Relaxed point defects in ScAgIn2 (P4/mmm)

Each is one defect in a periodic cell, named by the atoms that it adds and removes. Nearby atoms may have rearranged, and its site needn't be the most stable one. Unless it was free, the lattice is the bulk crystal's, which may come from another functional.

One In vacancy (Ag12In23Sc12), relaxed in PBEsol:
47
Lattice="4.3736 4.3736 -8.5138 -8.7471 -4.3736 -4.2569 -8.7471 4.3736 4.2569" pbc="T T T"
In -6.519 0.157 -10.636
Sc -4.373 4.307 -8.55
Ag -6.543 -2.17 -8.496
Sc -8.753 0.015 -8.51
Sc -4.371 0.065 -8.544
Ag -6.592 2.19 -8.493
Ag -2.147 2.186 -8.491
In -8.751 -2.182 -6.38
In -6.56 0 -6.385
In -2.174 0.008 -6.389
In -13.125 2.231 -6.38
In -8.819 2.205 -6.369
In -4.37 2.182 -6.39
In 0.077 2.227 -6.377
In -6.549 4.355 -6.379
In -2.201 4.359 -6.381
In -10.971 4.518 -6.379
In -8.692 6.555 -6.382
Ag -6.529 -2.19 -4.278
Sc -4.367 -0.015 -4.261
Ag -10.934 2.187 -4.257
Ag -6.578 2.17 -4.274
Ag -2.187 2.187 -4.257
Ag -6.536 6.574 -4.253
Ag -2.212 6.578 -4.252
Sc -8.748 -4.307 -4.22
Sc -8.75 -0.065 -4.227
Sc -8.741 4.377 -4.246
Sc -4.377 4.377 -4.242
In -6.601 -0.157 -2.135
In -10.897 -0.145 -2.135
In -2.173 0.014 -2.133
In -8.743 2.143 -2.134
In -4.45 2.146 -2.137
In -13.049 2.169 -2.145
In -6.56 4.374 -2.128
In -2.199 4.366 -2.125
Sc -13.121 0 0
Sc -4.374 0 0
Ag -10.909 2.169 -0.005
Ag -6.585 2.173 -0.004
Ag -2.227 2.187 -0.023
Sc -8.744 4.371 -0.015
Sc -4.379 4.37 -0.011
In -8.747 2.187 2.128
In -4.428 2.192 2.125
In -6.572 4.392 2.122
